Relaxed point defects in TiRh2Cu (P42/mmc)

Each is one defect in a periodic cell, named by the atoms that it adds and removes. Nearby atoms may have rearranged, and its site needn't be the most stable one. Unless it was free, the lattice is the bulk crystal's, which may come from another functional.

One Ti vacancy (Cu16Rh32Ti15), relaxed in r2SCAN:
63
Lattice="-7.3858 -7.3858 0 0 7.3858 7.8864 -14.7716 14.7716 15.7729" pbc="T T T"
Ti -7.386 -3.697 1.971
Ti -3.688 0 1.973
Rh -1.817 1.817 1.972
Cu -9.249 -3.688 3.94
Rh -7.386 -1.851 3.939
Rh -3.69 1.826 3.937
Cu -5.548 0 3.95
Rh -12.911 -1.838 5.917
Ti -11.048 0 5.946
Ti -7.386 0 5.929
Rh -5.548 1.861 5.913
Ti -3.693 3.693 5.915
Rh -1.838 5.525 5.913
Cu -7.386 1.804 7.903
Cu -11.083 1.863 7.889
Rh -9.212 3.69 7.893
Rh -5.559 3.69 7.893
Cu -7.386 5.548 7.88
Cu -3.697 5.523 7.889
Rh -5.535 7.386 7.891
Rh -1.878 7.386 7.886
Ti -11.079 3.693 9.858
Rh -9.227 5.544 9.858
Rh -5.544 5.544 9.858
Ti -7.386 7.386 9.858
Rh -9.227 9.227 9.858
Rh -5.544 9.227 9.858
Rh -14.772 5.508 11.83
Rh -11.082 5.559 11.823
Cu -12.968 7.386 11.813
Cu -9.224 7.386 11.837
Rh -11.082 9.212 11.823
Rh -7.386 9.237 11.825
Cu -9.249 11.074 11.827
Cu -5.523 11.074 11.827
Rh -16.632 5.548 13.803
Ti -18.495 7.386 13.832
Ti -14.772 7.386 13.787
Rh -12.911 9.223 13.803
Rh -9.223 9.246 13.799
Ti -11.079 11.079 13.801
Ti -7.386 11.109 13.77
Rh -12.934 12.911 13.799
Cu -18.46 9.249 15.776
Cu -14.772 9.224 15.766
Rh -16.598 11.082 15.779
Rh -12.945 11.082 15.779
Cu -11.074 12.908 15.776
Cu -14.772 12.968 15.79
Rh -12.893 14.772 15.772
Rh -9.237 14.772 15.778
Ti -18.464 11.079 17.744
Ti -14.772 11.083 17.743
Rh -16.589 12.954 17.744
Rh -12.954 12.954 17.744
Ti -11.083 14.772 17.745
Rh -12.954 16.589 17.744
Cu -20.294 11.083 19.713
Rh -18.462 12.945 19.71
Cu -16.575 14.772 19.699
Rh -14.772 16.65 19.716
Rh -16.632 16.609 21.69
Ti -14.772 18.434 21.657
